Relaxed point defects in Sc7Ir8K15O30 (Cm)

Each is one defect in a periodic cell, named by the atoms that it adds and removes. Nearby atoms may have rearranged, and its site needn't be the most stable one. Unless it was free, the lattice is the bulk crystal's, which may come from another functional.

O in place of one Ir atom (Ir23K45O91Sc21, charge -4, atomic moments summing to 1 μB), loosely relaxed in r2SCAN:
180
Lattice="0 -9.6895 0 11.9687 -4.8447 0.0016 -4.3729 0 20.7879" pbc="T T T"
O 5.046 -11.305 0.605
O 5.047 -8.071 0.605
O 5.053 -4.843 0.605
O 1.157 -8.066 0.738
O 1.157 -1.622 0.738
O 1.157 -4.845 0.752
K 9.041 -9.689 1.148
K 9.045 -12.924 1.172
K 9.045 -6.452 1.173
Ir 6.043 -9.688 1.464
Ir 6.052 -6.458 1.46
Ir 6.052 -3.228 1.46
O 11.004 -11.295 1.832
O 11.004 -8.084 1.832
O 11.003 -4.844 1.839
O 7.082 -11.3 2.299
O 7.083 -8.076 2.299
O 7.094 -4.843 2.301
K 3.342 -8.078 2.629
K 3.343 -4.844 2.596
K 3.342 -1.608 2.628
Sc 0.231 -8.059 2.71
Sc 0.23 -4.845 2.734
Sc 0.231 -1.63 2.71
O 1.384 -9.689 3.401
O 5.266 -9.688 3.4
O 5.277 -6.457 3.386
O 5.277 -3.229 3.386
O 1.39 -6.435 3.464
O 1.389 -3.253 3.464
K 9.266 -11.29 3.906
K 9.266 -8.084 3.905
K 9.312 -4.843 3.995
Ir 6.272 -11.302 4.248
Ir 6.273 -8.074 4.248
Ir 6.28 -4.843 4.243
O -0.739 -8.006 4.508
O -0.739 -1.679 4.508
O -0.748 -4.843 4.581
O 7.301 -12.916 5.09
O 7.305 -9.688 5.089
O 7.301 -6.459 5.091
Sc 0.506 -9.687 5.418
K 3.568 -6.459 5.389
K 3.566 -3.225 5.387
Sc 0.448 -6.468 5.503
Sc 0.447 -3.216 5.503
K 3.542 -9.688 5.556
O 1.596 -8.007 6.12
O 1.596 -1.678 6.119
O 5.514 -11.302 6.178
O 5.515 -8.074 6.179
O 5.507 -4.843 6.168
O 1.627 -4.842 6.285
K 9.491 -12.856 6.671
K 9.511 -9.687 6.68
K 9.492 -6.518 6.671
O -0.693 -9.688 6.892
Ir 6.498 -12.917 7.045
Ir 6.498 -6.458 7.046
Ir 6.506 -9.688 7.053
O -0.497 -6.432 7.35
O -0.497 -3.255 7.35
O 7.531 -11.305 7.886
O 7.531 -8.071 7.886
O 7.497 -4.843 7.888
K 3.81 -4.844 8.149
K 3.851 -11.344 8.252
O 2.075 -9.689 8.329
Sc 0.613 -8.205 8.297
K 3.851 -8.034 8.252
Sc 0.716 -4.845 8.275
Sc 0.613 -1.483 8.297
O 5.748 -9.688 8.997
O 5.743 -6.456 8.983
O 5.743 -3.231 8.983
O 1.873 -6.394 9.134
O 1.872 -3.295 9.134
O -0.249 -9.688 9.199
K 9.73 -11.275 9.407
K 9.731 -8.102 9.408
K 9.497 -4.844 9.468
Ir 6.748 -11.298 9.836
Ir 6.749 -8.078 9.835
Ir 6.709 -4.844 9.847
O -0.286 -4.844 10.106
O -0.192 -7.566 10.202
O -0.193 -2.121 10.202
O 7.859 -12.917 10.596
O 7.891 -9.688 10.575
O 7.859 -6.46 10.596
K 1.51 -9.687 10.95
K 3.96 -6.481 10.866
K 3.959 -3.205 10.865
Ir 0.956 -6.272 11.079
Ir 0.955 -3.415 11.08
O 5.869 -11.314 11.762
O 5.87 -8.064 11.762
O 5.856 -4.844 11.793
K -1.686 -8.119 12.145
O 2.087 -7.599 12.111
O 2.128 -4.843 12.121
O 2.086 -2.087 12.111
K -1.686 -1.569 12.145
K -1.832 -4.846 12.18
Sc 7.041 -12.914 12.52
Sc 6.97 -9.689 12.467
Sc 7.041 -6.464 12.521
O 0.098 -6.39 13.009
O 0.097 -3.297 13.009
O 0.058 -9.688 13.116
O 8.187 -11.304 13.345
O 8.187 -8.074 13.345
O 8.186 -4.844 13.356
K 4.069 -11.248 13.579
K 4.069 -8.133 13.576
K 4.101 -4.845 13.702
Ir 1.084 -8.032 13.859
Ir 1.121 -4.843 13.919
Ir 1.084 -1.655 13.859
O 6.085 -9.689 14.444
O 6.082 -12.908 14.451
O 6.082 -6.47 14.451
O 2.09 -9.688 14.746
O 2.127 -6.447 14.8
O 2.126 -3.24 14.799
K -1.638 -9.688 15.017
K -1.611 -6.47 14.969
K -1.612 -3.215 14.97
Sc 7.239 -11.298 15.238
Sc 7.239 -8.082 15.237
Sc 7.236 -4.844 15.252
O 0.261 -8.094 15.823
O 0.249 -4.843 15.843
O 0.262 -1.592 15.823
O 8.365 -12.917 16.112
O 8.376 -9.689 16.105
O 8.364 -6.461 16.112
K 4.256 -9.689 16.374
K 4.26 -6.472 16.393
K 4.26 -3.217 16.394
Ir 1.268 -9.688 16.667
Ir 1.253 -6.465 16.68
Ir 1.254 -3.222 16.68
O 6.239 -11.299 17.171
O 6.239 -8.08 17.171
O 6.236 -4.844 17.169
O 2.303 -11.305 17.54
O 2.303 -8.07 17.54
O 2.288 -4.844 17.539
K -1.449 -8.072 17.798
K -1.454 -4.845 17.801
K -1.449 -1.613 17.798
Sc 7.405 -12.916 18
Sc 7.405 -9.689 17.996
Sc 7.404 -6.462 18
O 0.467 -9.688 18.608
O 0.456 -6.46 18.62
O 0.456 -3.226 18.62
O -3.423 -9.689 18.827
O -3.422 -6.459 18.826
O -3.421 -3.229 18.826
K 4.456 -11.303 19.173
K 4.455 -8.074 19.172
K 4.452 -4.844 19.171
Ir 1.463 -11.302 19.46
Ir 1.463 -8.074 19.46
Ir 1.46 -4.843 19.46
O 6.42 -12.919 19.903
O 6.423 -9.688 19.899
O 6.42 -6.459 19.903
O 2.497 -9.688 20.315
O 2.499 -6.458 20.311
O 2.499 -3.228 20.311
K -1.253 -9.687 20.604
K -1.254 -6.459 20.603
K -1.254 -3.229 20.605
Sc -4.365 -6.456 20.752
Sc -4.364 -3.233 20.752
Sc -4.366 0.001 20.755

K in place of one O atom (Ir24K46O89Sc21, charge +1), loosely relaxed in r2SCAN:
180
Lattice="0 -9.6895 0 11.9687 -4.8447 0.0016 -4.3729 0 20.7879" pbc="T T T"
O 5.061 -11.275 0.529
O 5.066 -8.002 0.532
O 5.105 -4.804 0.548
K 9.056 -13.14 0.835
O 1.184 -8.104 0.821
O 1.181 -4.865 0.818
O 1.176 -1.635 0.825
K 9.038 -9.72 1.135
K 9.063 -6.531 1.117
Ir 6.023 -9.633 1.392
Ir 6.083 -6.419 1.42
Ir 6.081 -3.177 1.406
O 11.049 -11.35 1.839
O 11.037 -8.104 1.897
O 11.024 -4.869 1.902
O 7.031 -11.205 2.252
O 7.067 -8.065 2.296
O 7.131 -4.792 2.277
K 3.348 -8.011 2.525
K 3.355 -4.809 2.529
K 3.343 -1.598 2.522
Sc 0.242 -8.125 2.729
Sc 0.216 -4.892 2.738
Sc 0.235 -1.663 2.743
K 9.136 -12.029 3.324
O 5.226 -9.634 3.329
O 5.313 -6.407 3.348
O 5.324 -3.176 3.337
O 1.353 -9.718 3.593
O 1.332 -6.495 3.597
O 1.351 -3.268 3.595
K 9.253 -8.138 3.891
K 9.255 -5.085 3.948
Ir 6.252 -11.137 4.231
Ir 6.282 -4.79 4.208
Ir 6.247 -8.13 4.265
O -0.774 -4.889 4.647
O -0.792 -8.125 4.687
O -0.737 -1.672 4.686
O 7.288 -12.819 5.084
O 7.247 -6.447 5.102
K 3.481 -9.648 5.311
K 3.496 -6.41 5.302
K 3.517 -3.189 5.294
Sc 0.406 -9.734 5.521
Sc 0.358 -6.501 5.517
Sc 0.391 -3.276 5.527
K 8.967 -10.665 5.627
O 5.445 -11.232 6.106
O 5.405 -8.021 6.119
O 5.437 -4.771 6.103
O 1.532 -8.092 6.355
O 1.522 -4.881 6.359
O 1.562 -1.642 6.352
K 9.414 -6.564 6.743
K 9.45 -13.156 6.808
Ir 6.419 -9.606 6.882
Ir 6.427 -12.859 6.994
Ir 6.385 -6.393 7.002
O -0.524 -9.745 7.464
O -0.615 -6.489 7.46
O -0.528 -3.23 7.478
O 7.476 -11.252 7.809
O 7.395 -7.973 7.83
O 7.422 -4.803 7.869
K 9.359 -9.472 7.956
K 3.762 -11.266 8.092
K 3.749 -8.046 8.108
K 3.75 -4.807 8.084
Sc 0.64 -8.105 8.275
Sc 0.635 -4.868 8.285
Sc 0.653 -1.643 8.284
O 5.698 -9.652 8.923
O 5.643 -3.169 8.936
O 5.615 -6.42 8.959
O 1.802 -9.694 9.076
O 1.767 -6.475 9.073
O 1.791 -3.256 9.084
K 9.682 -4.865 9.531
K 9.748 -11.486 9.728
Ir 6.693 -11.261 9.767
Ir 6.67 -8.03 9.778
Ir 6.628 -4.798 9.803
K 9.736 -7.879 10.045
O -0.267 -8.109 10.203
O -0.328 -4.838 10.185
O -0.255 -1.572 10.215
O 7.788 -12.904 10.537
O 7.858 -9.651 10.492
O 7.76 -6.39 10.545
K 3.856 -9.669 10.829
K 3.836 -3.212 10.838
K 3.823 -6.433 10.851
Ir 0.839 -9.682 10.991
Ir 0.792 -6.459 10.98
Ir 0.803 -3.223 10.983
O 5.788 -11.279 11.697
O 5.782 -8.062 11.719
O 5.748 -4.82 11.746
O 1.863 -11.312 11.844
O 1.861 -8.047 11.84
O 1.824 -4.842 11.831
K -1.878 -8.091 12.304
K -1.872 -4.877 12.322
K -1.864 -1.515 12.402
Sc 6.941 -12.907 12.485
Sc 6.964 -9.675 12.459
Sc 6.933 -6.44 12.495
O 0.07 -9.665 12.931
O 0.044 -6.455 12.929
O 0.033 -3.21 12.923
O 8.132 -11.296 13.279
O 8.144 -8.053 13.264
O 8.119 -4.826 13.292
K 4.033 -11.29 13.615
K 4.032 -8.065 13.621
K 4.014 -4.828 13.644
Ir 1.055 -8.056 13.785
Ir 1.035 -4.83 13.781
Ir 1.05 -1.599 13.784
O 6.037 -12.903 14.413
O 6.056 -9.677 14.392
O 6.041 -6.454 14.415
O 2.086 -9.675 14.648
O 2.075 -6.435 14.646
O 2.069 -3.217 14.644
K -1.631 -9.656 15.033
K -1.636 -6.446 15.007
K -1.635 -3.218 15.003
Sc 7.221 -11.297 15.224
Sc 7.225 -8.072 15.227
Sc 7.218 -4.837 15.235
O 0.292 -8.051 15.729
O 0.285 -4.823 15.729
O 0.286 -1.59 15.728
O 8.372 -12.915 16.052
O 8.369 -9.683 16.055
O 8.371 -6.457 16.056
K 4.277 -9.684 16.373
K 4.271 -6.468 16.368
K 4.271 -3.216 16.381
Ir 1.28 -9.664 16.59
Ir 1.278 -6.434 16.59
Ir 1.275 -3.206 16.589
O 6.278 -4.849 17.145
O 6.276 -11.302 17.15
O 6.274 -8.076 17.15
O 2.305 -11.279 17.453
O 2.31 -8.05 17.455
O 2.303 -4.819 17.45
K -1.413 -8.046 17.76
K -1.418 -4.821 17.751
K -1.415 -1.596 17.757
Sc 7.449 -12.925 17.983
Sc 7.443 -9.697 17.989
Sc 7.445 -6.471 17.989
O 0.502 -9.652 18.524
O 0.508 -6.425 18.526
O 0.503 -3.201 18.524
O -3.381 -9.704 18.829
O -3.38 -6.463 18.82
O -3.391 -3.237 18.834
K 4.485 -11.29 19.125
K 4.488 -8.093 19.147
K 4.485 -4.904 19.055
Ir 1.482 -11.269 19.388
Ir 1.49 -8.035 19.393
Ir 1.492 -4.812 19.394
O 6.498 -12.942 19.875
O 6.479 -9.704 19.915
O 6.476 -6.47 19.916
O 2.505 -3.189 20.241
O 2.5 -9.654 20.267
O 2.523 -6.424 20.262
K -1.209 -9.655 20.529
K -1.211 -6.416 20.525
K -1.215 -3.212 20.527
Sc -4.32 -6.483 20.745
Sc -4.313 -0.031 20.745
Sc -4.328 -3.26 20.758

K in place of one O atom (Ir24K46O89Sc21, charge +3), loosely relaxed in r2SCAN:
180
Lattice="0 -9.6895 0 11.9687 -4.8447 0.0016 -4.3729 0 20.7879" pbc="T T T"
O 5.061 -11.273 0.54
O 5.061 -8.104 0.54
O 4.928 -4.844 0.547
O 1.108 -8 0.757
K 1.528 -4.842 0.836
O 1.108 -1.689 0.756
K 8.968 -12.95 1.194
K 9.013 -9.689 1.177
K 8.969 -6.43 1.194
Ir 6.061 -9.689 1.406
Ir 6.002 -6.461 1.409
Ir 6.002 -3.227 1.409
O 11.095 -11.223 1.864
O 11.096 -8.157 1.864
O 11.058 -4.845 1.899
O 7.036 -4.844 2.25
O 7.078 -11.325 2.253
O 7.079 -8.053 2.254
K 3.382 -8.081 2.569
K 3.383 -1.608 2.569
Sc 0.247 -8.069 2.766
K 3.522 -4.846 2.843
Sc 0.248 -1.622 2.766
Sc -0.001 -4.846 3.09
O 5.306 -9.689 3.347
O 5.305 -6.478 3.376
O 5.304 -3.212 3.376
O 1.391 -9.69 3.532
O 1.356 -6.371 3.497
O 1.356 -3.321 3.496
K 9.224 -11.341 3.979
K 9.225 -8.038 3.979
K 9.287 -4.846 3.971
Ir 6.295 -11.3 4.22
Ir 6.296 -8.079 4.22
Ir 6.3 -4.845 4.225
O -0.673 -8.057 4.661
O -0.672 -1.63 4.661
O -0.812 -4.844 4.826
O 7.326 -12.921 5.08
O 7.332 -9.69 5.082
O 7.327 -6.458 5.08
K 3.619 -9.689 5.349
K 3.619 -6.483 5.405
K 3.619 -3.206 5.406
Sc 0.48 -9.687 5.535
Sc 0.493 -6.497 5.628
Sc 0.492 -3.19 5.628
O 5.542 -11.299 6.151
O 5.542 -8.079 6.151
O 5.539 -4.845 6.151
O 1.636 -8.076 6.324
O 1.621 -4.844 6.33
O 1.635 -1.612 6.324
K 9.504 -12.919 6.756
K 9.486 -9.69 6.824
K 9.505 -6.462 6.757
Ir 6.519 -12.919 7.032
Ir 6.521 -9.689 7.033
Ir 6.519 -6.46 7.031
O -0.444 -9.688 7.426
O -0.445 -6.475 7.452
O -0.444 -3.214 7.453
O 7.544 -11.307 7.896
O 7.544 -8.072 7.896
O 7.546 -4.845 7.891
K 3.855 -11.298 8.122
K 3.855 -8.08 8.121
K 3.855 -4.846 8.123
Sc 0.725 -8.087 8.322
Sc 0.732 -4.846 8.325
Sc 0.725 -1.6 8.322
O 5.728 -9.69 8.968
O 5.729 -6.46 8.966
O 5.728 -3.229 8.966
O 1.874 -9.689 9.065
O 1.869 -6.463 9.061
O 1.868 -3.227 9.06
K 9.742 -11.31 9.502
K 9.742 -8.07 9.5
K 9.739 -4.845 9.489
Ir 6.73 -11.304 9.821
Ir 6.73 -8.076 9.821
Ir 6.731 -4.845 9.818
O -0.264 -8.077 10.158
O -0.267 -4.845 10.156
O -0.264 -1.612 10.158
O 7.871 -12.92 10.558
O 7.87 -9.69 10.562
O 7.871 -6.46 10.558
K 3.869 -9.689 10.847
K 3.868 -6.46 10.842
K 3.869 -3.23 10.842
Ir 0.83 -6.46 10.949
Ir 0.83 -3.23 10.949
Ir 0.832 -9.689 10.952
O 5.78 -11.302 11.74
O 5.781 -8.077 11.74
O 5.783 -4.845 11.737
O 1.857 -11.306 11.81
O 1.857 -8.073 11.81
O 1.855 -4.845 11.809
K -1.895 -8.074 12.197
K -1.893 -4.843 12.197
K -1.895 -1.616 12.196
Sc 6.953 -12.912 12.455
Sc 6.957 -9.69 12.466
Sc 6.953 -6.467 12.456
O 0.039 -9.69 12.868
O 0.038 -6.46 12.869
O 0.039 -3.228 12.869
O 8.12 -11.3 13.317
O 8.119 -8.079 13.316
O 8.122 -4.845 13.3
K 4.011 -11.305 13.618
K 4.012 -8.075 13.618
K 4.01 -4.844 13.613
Ir 1.029 -8.075 13.741
Ir 1.028 -4.845 13.741
Ir 1.03 -1.614 13.741
O 6.037 -12.917 14.423
O 6.036 -9.69 14.435
O 6.036 -6.463 14.423
O 2.049 -9.689 14.622
O 2.05 -6.459 14.616
O 2.05 -3.231 14.616
K -1.649 -9.69 14.906
K -1.65 -6.455 14.919
K -1.651 -3.234 14.919
Sc 7.2 -11.296 15.202
Sc 7.199 -8.084 15.202
Sc 7.193 -4.845 15.16
O 0.262 -8.074 15.683
O 0.262 -4.844 15.686
O 0.263 -1.615 15.684
O 8.345 -12.92 16.082
O 8.341 -9.69 16.116
O 8.345 -6.46 16.081
K 4.243 -9.69 16.366
K 4.237 -6.46 16.362
K 4.239 -3.23 16.363
Ir 1.245 -6.46 16.549
Ir 1.245 -3.229 16.55
Ir 1.24 -9.689 16.555
O 6.258 -11.307 17.207
O 6.258 -8.072 17.207
O 6.249 -4.845 17.151
O 2.263 -11.302 17.436
O 2.262 -8.076 17.436
O 2.249 -4.844 17.453
K -1.451 -8.095 17.664
K -1.442 -4.846 17.693
K -1.451 -1.594 17.664
Sc 7.403 -12.957 17.899
Sc 7.404 -6.423 17.899
Sc 7.413 -9.689 17.985
O 0.462 -9.689 18.501
O 0.465 -6.473 18.472
O 0.465 -3.215 18.472
O -3.444 -9.69 18.851
O -3.447 -6.443 18.965
O -3.445 -3.248 18.966
K 4.384 -11.295 19.12
K 4.383 -8.083 19.118
K 4.364 -4.846 19.105
Ir 1.448 -11.297 19.369
Ir 1.448 -8.081 19.37
Ir 1.402 -4.844 19.375
O 6.32 -13.014 19.901
O 6.32 -6.365 19.901
O 6.487 -9.689 20.026
O 2.479 -9.689 20.24
O 2.429 -6.446 20.256
O 2.429 -3.242 20.256
K -1.113 -6.686 20.369
K -1.113 -3.003 20.368
K -1.247 -9.688 20.527
Sc 7.324 -11.541 20.632
Sc 7.324 -7.839 20.631
Sc -4.344 -9.69 20.763

K in place of one O atom (Ir24K46O89Sc21, charge -1), loosely relaxed in r2SCAN:
180
Lattice="0 -9.6895 0 11.9687 -4.8447 0.0016 -4.3729 0 20.7879" pbc="T T T"
Sc 0.061 -9.691 0.023
Sc 0.056 -6.459 0.02
Sc 0.056 -3.23 0.021
O 5.093 -11.307 0.547
O 5.092 -8.073 0.547
O 5.092 -4.845 0.549
O 1.203 -8.074 0.825
O 1.198 -4.845 0.817
O 1.204 -1.616 0.827
K 9.087 -12.919 1.202
K 9.085 -9.69 1.196
K 9.087 -6.461 1.205
Ir 6.088 -9.69 1.406
Ir 6.09 -6.459 1.405
Ir 6.09 -3.232 1.406
O 11.059 -11.308 1.91
O 11.059 -8.071 1.912
O 11.064 -4.845 1.916
O 7.123 -11.305 2.254
O 7.124 -8.075 2.252
O 7.122 -4.845 2.268
K 3.378 -4.843 2.52
K 3.383 -8.087 2.555
K 3.383 -1.604 2.555
Sc 0.27 -8.072 2.78
Sc 0.267 -4.845 2.779
Sc 0.271 -1.619 2.781
O 5.323 -9.689 3.345
O 5.322 -6.459 3.334
O 5.32 -3.231 3.335
O 1.414 -9.69 3.57
O 1.41 -6.449 3.555
O 1.411 -3.242 3.557
K 9.298 -11.31 3.946
K 9.3 -8.069 3.946
K 9.298 -4.846 3.96
Ir 6.32 -11.306 4.199
Ir 6.322 -8.073 4.198
Ir 6.306 -4.844 4.21
O -0.717 -4.845 4.645
O -0.717 -8.079 4.652
O -0.715 -1.611 4.654
O 7.332 -12.925 5.087
O 7.35 -9.69 5.053
O 7.334 -6.453 5.085
K 3.572 -6.426 5.247
K 3.575 -3.253 5.262
K 3.568 -9.693 5.394
Sc 0.493 -9.689 5.531
Sc 0.452 -6.461 5.54
Sc 0.454 -3.229 5.542
O 5.558 -11.302 6.113
O 5.561 -8.075 6.109
O 5.519 -4.844 6.14
O 1.595 -8.004 6.213
O 1.595 -1.685 6.22
O 1.628 -4.846 6.349
K 9.513 -12.915 6.739
K 9.508 -9.692 6.709
K 9.515 -6.467 6.741
Ir 6.53 -9.688 7.005
Ir 6.504 -6.455 7.028
Ir 6.502 -3.232 7.029
O -0.517 -9.69 7.403
O -0.499 -6.445 7.414
O -0.498 -3.249 7.414
K 3.811 -11.502 7.911
O 7.508 -11.313 7.924
O 7.51 -8.064 7.921
K 3.794 -7.843 7.867
O 7.5 -4.844 7.918
K 3.773 -4.835 8.117
O 2.11 -9.684 8.263
Sc 0.733 -8.168 8.307
Sc 0.647 -4.845 8.275
Sc 0.739 -1.521 8.309
O 5.719 -9.687 8.879
O 5.673 -6.445 8.962
O 5.675 -3.242 8.966
O 1.795 -6.47 9.094
O 1.792 -3.224 9.096
K 9.677 -11.294 9.477
K 9.678 -8.095 9.477
K 9.689 -4.846 9.476
Ir 6.64 -11.301 9.834
Ir 6.642 -8.073 9.831
Ir 6.665 -4.843 9.842
K 3.669 -9.603 10.088
O -0.383 -8.036 10.097
O -0.355 -4.853 10.139
O -0.387 -1.662 10.095
O 7.768 -12.904 10.608
O 7.748 -9.687 10.606
O 7.77 -6.472 10.605
Ir 0.603 -9.696 10.896
K 3.753 -6.458 10.874
K 3.748 -3.194 10.878
Ir 0.71 -6.468 10.958
Ir 0.702 -3.234 10.957
O 1.655 -11.287 11.767
O 5.624 -11.293 11.797
O 1.67 -8.108 11.768
O 5.624 -8.076 11.789
O 5.707 -4.84 11.764
O 1.743 -4.847 11.853
K -1.928 -8.11 12.196
K -1.967 -4.851 12.213
K -1.93 -1.585 12.196
Sc 6.888 -12.912 12.522
Sc 6.816 -9.686 12.519
Sc 6.891 -6.459 12.519
K 3.327 -9.723 12.587
O -0.055 -6.516 12.909
O -0.061 -3.185 12.91
O 8.025 -11.295 13.331
O 8.025 -8.08 13.329
O 8.076 -4.843 13.319
K 3.939 -4.835 13.625
Ir 0.938 -11.19 13.753
Ir 0.941 -8.2 13.752
Ir 0.926 -4.849 13.78
K 4.046 -7.754 14.109
K 4.046 -11.613 14.192
O 6.043 -12.972 14.517
O 5.933 -9.686 14.495
O 6.042 -6.406 14.514
O 2.012 -9.694 14.694
O 2.007 -6.355 14.68
O 2.001 -3.34 14.677
K -1.677 -9.692 14.979
K -1.671 -6.48 14.955
K -1.674 -3.218 14.956
Sc 7.202 -11.304 15.291
Sc 7.199 -8.073 15.288
Sc 7.216 -4.845 15.287
O 0.251 -8.093 15.74
O 0.25 -1.603 15.742
O 0.203 -4.847 15.755
O 8.357 -12.901 16.115
O 8.326 -9.689 16.095
O 8.357 -6.477 16.114
Ir 1.243 -9.693 16.614
K 4.252 -9.679 16.556
Ir 1.225 -6.458 16.587
K 4.257 -6.383 16.607
K 4.262 -3.32 16.641
Ir 1.227 -3.237 16.587
O 6.238 -11.311 17.217
O 6.241 -8.066 17.219
O 6.278 -4.847 17.246
O 2.289 -11.32 17.455
O 2.286 -8.063 17.456
O 2.255 -4.848 17.462
K -1.429 -8.075 17.764
K -1.448 -4.845 17.766
K -1.43 -1.618 17.763
Sc 7.422 -9.688 18.05
Sc 7.443 -12.919 18.053
Sc 7.442 -6.46 18.052
O 0.491 -9.691 18.553
O 0.478 -6.467 18.551
O 0.48 -3.225 18.55
O -3.381 -9.69 18.869
O -3.397 -6.452 18.861
O -3.396 -3.237 18.862
K 4.489 -11.3 19.251
K 4.487 -8.075 19.25
K 4.494 -4.849 19.293
Ir 1.489 -11.309 19.399
Ir 1.487 -8.073 19.399
Ir 1.476 -4.847 19.396
O 6.476 -12.919 19.963
O 6.47 -9.688 19.958
O 6.477 -6.46 19.964
O 2.526 -9.69 20.256
O 2.522 -6.458 20.252
O 2.523 -3.235 20.252
K -1.208 -9.691 20.554
K -1.214 -6.463 20.554
K -1.213 -3.228 20.552

K in place of one O atom (Ir24K46O89Sc21, charge -3, atomic moments summing to 1.9 μB), loosely relaxed in r2SCAN:
180
Lattice="0 -9.6895 0 11.9687 -4.8447 0.0016 -4.3729 0 20.7879" pbc="T T T"
Sc 0.058 -9.695 0.023
Sc 0.048 -6.462 0.019
Sc 0.052 -3.231 0.021
O 5.088 -11.31 0.545
O 5.084 -8.078 0.55
O 5.073 -4.85 0.566
O 1.2 -8.078 0.833
O 1.194 -4.849 0.827
O 1.205 -1.618 0.837
K 9.085 -12.922 1.202
K 9.086 -9.693 1.198
K 9.085 -6.464 1.213
Ir 6.089 -9.693 1.394
Ir 6.084 -6.463 1.404
Ir 6.085 -3.236 1.401
O 11.052 -11.311 1.92
O 11.056 -8.073 1.924
O 11.059 -4.849 1.926
O 7.133 -11.308 2.23
O 7.132 -8.079 2.233
O 7.125 -4.848 2.254
K 3.37 -4.836 2.527
K 3.378 -8.091 2.554
K 3.383 -1.605 2.556
Sc 0.269 -8.076 2.783
Sc 0.267 -4.847 2.783
Sc 0.273 -1.623 2.788
O 5.319 -9.687 3.33
O 5.31 -6.46 3.325
O 5.31 -3.231 3.328
O 1.414 -6.451 3.543
O 1.421 -9.695 3.562
O 1.42 -3.244 3.555
K 9.303 -11.313 3.963
K 9.306 -8.069 3.955
K 9.303 -4.851 3.966
Ir 6.325 -11.306 4.174
Ir 6.322 -8.07 4.179
Ir 6.303 -4.846 4.194
O -0.709 -8.085 4.647
O -0.706 -4.846 4.643
O -0.707 -1.615 4.658
O 7.342 -12.93 5.035
O 7.36 -9.683 5.004
O 7.345 -6.451 5.056
K 3.57 -6.407 5.221
K 3.592 -3.234 5.296
K 3.585 -9.699 5.399
Sc 0.514 -9.694 5.541
Sc 0.463 -6.466 5.549
Sc 0.472 -3.233 5.559
O 5.567 -11.299 6.081
O 5.552 -8.055 6.085
O 5.51 -4.856 6.125
O 1.614 -8.011 6.182
O 1.62 -1.683 6.215
O 1.643 -4.853 6.337
K 9.539 -12.941 6.719
K 9.531 -9.678 6.691
K 9.535 -6.473 6.758
Ir 6.534 -12.913 6.986
Ir 6.556 -9.687 6.961
Ir 6.519 -6.452 7.006
O -0.491 -9.697 7.387
O -0.482 -6.452 7.402
O -0.478 -3.259 7.407
O 7.643 -11.304 7.642
K 3.779 -7.784 7.792
O 7.532 -8.062 7.89
O 7.527 -4.84 7.886
K 3.894 -11.43 7.991
K 3.806 -4.785 8.121
O 2.157 -9.664 8.264
Sc 0.74 -8.179 8.331
Sc 0.659 -4.853 8.295
Sc 0.775 -1.509 8.334
O 5.758 -9.7 8.852
O 5.686 -6.441 8.927
O 5.733 -3.222 8.933
O 1.824 -6.481 9.073
O 1.803 -3.233 9.084
K 9.622 -11.305 9.441
K 9.665 -8.128 9.471
K 9.682 -4.846 9.471
Ir 6.656 -8.072 9.812
Ir 6.681 -4.835 9.823
Ir 6.645 -11.294 9.883
K 3.722 -9.292 10.111
O -0.411 -8.025 10.075
O -0.385 -4.893 10.117
O -0.427 -1.692 10.055
O 7.772 -6.47 10.603
O 7.764 -12.92 10.658
O 7.735 -9.661 10.659
Ir 0.573 -9.716 10.835
Ir 0.711 -6.479 10.94
K 3.759 -6.366 10.871
Ir 0.668 -3.266 10.935
K 3.75 -3.102 10.886
O 1.559 -11.315 11.721
O 1.652 -8.14 11.733
O 5.721 -4.834 11.731
O 5.622 -8.061 11.754
O 1.75 -4.853 11.833
O 5.413 -11.325 12.244
K -1.965 -8.113 12.194
K -2.011 -4.868 12.21
K -1.935 -1.604 12.184
Sc 6.803 -12.853 12.531
Sc 6.727 -9.733 12.523
Sc 6.902 -6.455 12.524
K 3.25 -9.879 12.564
O -0.06 -6.49 12.877
O -0.082 -3.258 12.891
O 8.01 -8.074 13.347
O 8.06 -4.854 13.348
O 8.006 -11.284 13.351
K 3.988 -4.75 13.601
Ir 0.854 -8.204 13.701
Ir 0.84 -1.538 13.704
Ir 0.992 -4.867 13.806
K 3.968 -7.729 13.924
K 3.982 -11.523 14.449
O 6.025 -6.416 14.511
O 6.038 -12.974 14.594
O 5.941 -9.631 14.573
O 1.959 -9.703 14.658
O 2.178 -6.227 14.814
O 2.147 -3.483 14.806
K -1.656 -6.481 14.935
K -1.666 -3.236 14.947
K -1.665 -9.703 14.97
Sc 7.184 -11.299 15.297
Sc 7.185 -8.074 15.271
Sc 7.216 -4.843 15.275
O 0.255 -8.079 15.716
O 0.261 -1.643 15.724
O 0.225 -4.86 15.76
O 8.36 -12.895 16.14
O 8.333 -9.692 16.122
O 8.36 -6.476 16.139
K 4.252 -6.406 16.536
Ir 1.231 -9.702 16.585
K 4.246 -9.604 16.586
Ir 1.237 -6.461 16.607
Ir 1.24 -3.26 16.608
K 4.262 -3.386 16.698
O 6.229 -11.305 17.243
O 6.253 -8.06 17.262
O 6.286 -4.863 17.28
O 2.293 -11.323 17.455
O 2.276 -8.074 17.466
O 2.258 -4.869 17.51
K -1.42 -8.085 17.74
K -1.421 -1.624 17.744
K -1.441 -4.854 17.755
Sc 7.444 -12.924 18.049
Sc 7.425 -9.685 18.046
Sc 7.445 -6.464 18.043
O 0.489 -9.702 18.549
O 0.444 -6.485 18.578
O 0.452 -3.224 18.577
O -3.375 -9.686 18.891
O -3.399 -6.458 18.882
O -3.388 -3.243 18.887
K 4.485 -11.303 19.243
K 4.484 -8.062 19.252
K 4.484 -4.877 19.295
Ir 1.487 -11.313 19.393
Ir 1.478 -8.085 19.394
Ir 1.453 -4.855 19.405
O 6.466 -12.924 19.978
O 6.463 -9.689 19.976
O 6.476 -6.464 19.99
O 2.536 -9.695 20.249
O 2.511 -6.465 20.254
O 2.519 -3.246 20.252
K -1.209 -9.696 20.544
K -1.227 -6.468 20.562
K -1.222 -3.231 20.559
